Relaxed structures: Fm-3m LiBr(100) on I-42m Cu2HgGeS4(001)

2 cells of LiBr(100) on 1 of Cu2HgGeS4(001), with [010] along [100]; the film is strained by +0.9% and +0.9% in the plane and −0.4% along its normal. The learned potential PET-MAD placed the film on the substrate, for up to three pairs of terminations. DFT then relaxed up to 6 Å on each side of the interface, with the rest of the substrate held and the rest of the film rigid, and the same atoms of each slab alone.

The interface (14 Br, 10 Cu, 5 Ge, 5 Hg, 14 Li and 20 S atoms), relaxed in r2SCAN+rVV10:
68
Lattice="5.4911 0 0 0 5.4911 0 0 0 56" pbc="T T F"
Cu 0.001 2.759 6.66
S 3.838 1.435 6.791
S 1.667 4.066 6.79
Hg 5.489 0 8.126
Ge 2.746 2.746 8.255
S 1.494 1.497 9.648
S 4.003 3.991 9.649
Cu 0.002 2.743 10.835
Cu 2.748 5.487 10.823
S 4.255 1.236 12.024
S 1.236 4.255 12.024
Ge 0 0 13.439
Hg 2.746 2.746 13.439
S 1.236 1.236 14.854
S 4.255 4.255 14.854
Cu 2.746 0 16.049
Cu 0 2.746 16.049
S 3.981 1.51 17.244
S 1.51 3.981 17.244
Hg 0 0 18.659
Ge 2.746 2.746 18.659
S 1.51 1.51 20.074
S 3.981 3.981 20.074
Cu 2.746 0 21.269
Cu 0 2.746 21.269
S 4.255 1.236 22.464
S 1.236 4.255 22.464
Ge 0 0 23.879
Hg 2.746 2.746 23.879
S 1.236 1.236 25.294
S 4.255 4.255 25.294
Cu 0.003 2.747 26.48
Cu 2.743 5.487 26.489
S 3.978 1.521 27.661
S 1.503 3.977 27.676
Hg 5.481 0.017 29.086
Ge 2.744 2.747 29.094
S 1.635 1.382 30.484
S 3.901 4.073 30.481
Cu 5.476 2.681 31.011
Br 4.218 1.37 33.123
Br 1.325 4.134 33.128
Li 1.547 1.349 33.189
Li 3.993 4.158 33.184
Br 1.425 1.382 35.834
Li 4.187 1.395 35.834
Li 1.36 4.122 35.819
Br 4.123 4.131 35.833
Li 1.401 1.385 38.534
Br 4.147 1.385 38.534
Br 1.401 4.13 38.534
Li 4.147 4.13 38.534
Br 1.401 1.385 41.245
Li 4.147 1.385 41.245
Li 1.401 4.13 41.245
Br 4.147 4.13 41.245
Li 1.401 1.385 43.955
Br 4.147 1.385 43.955
Br 1.401 4.13 43.955
Li 4.147 4.13 43.955
Br 1.402 1.382 46.623
Br 4.148 4.128 46.623
Li 4.16 1.392 46.705
Li 1.414 4.138 46.705
Li 1.402 1.388 49.178
Li 4.148 4.134 49.178
Br 4.148 1.384 49.406
Br 1.402 4.129 49.406

The strained slab of Fm-3m LiBr(100) alone (14 Br and 14 Li atoms), relaxed in r2SCAN+rVV10:
28
Lattice="5.4911 0 0 0 5.4911 0 0 0 30.24" pbc="T T F"
Br 4.148 1.387 6.959
Br 1.403 4.133 6.959
Li 1.401 1.389 7.187
Li 4.146 4.134 7.187
Br 1.403 1.388 9.742
Li 4.148 1.389 9.66
Li 1.402 4.135 9.66
Br 4.149 4.133 9.742
Li 1.401 1.388 12.409
Br 4.147 1.388 12.409
Br 1.401 4.134 12.409
Li 4.147 4.134 12.409
Br 1.401 1.388 15.12
Li 4.147 1.388 15.12
Li 1.401 4.134 15.12
Br 4.147 4.134 15.12
Li 1.401 1.388 17.83
Br 4.147 1.388 17.83
Br 1.401 4.134 17.83
Li 4.147 4.134 17.83
Br 1.402 1.386 20.498
Br 4.148 4.132 20.498
Li 4.16 1.396 20.58
Li 1.415 4.142 20.58
Li 1.402 1.392 23.053
Li 4.148 4.138 23.053
Br 4.148 1.387 23.281
Br 1.403 4.133 23.281
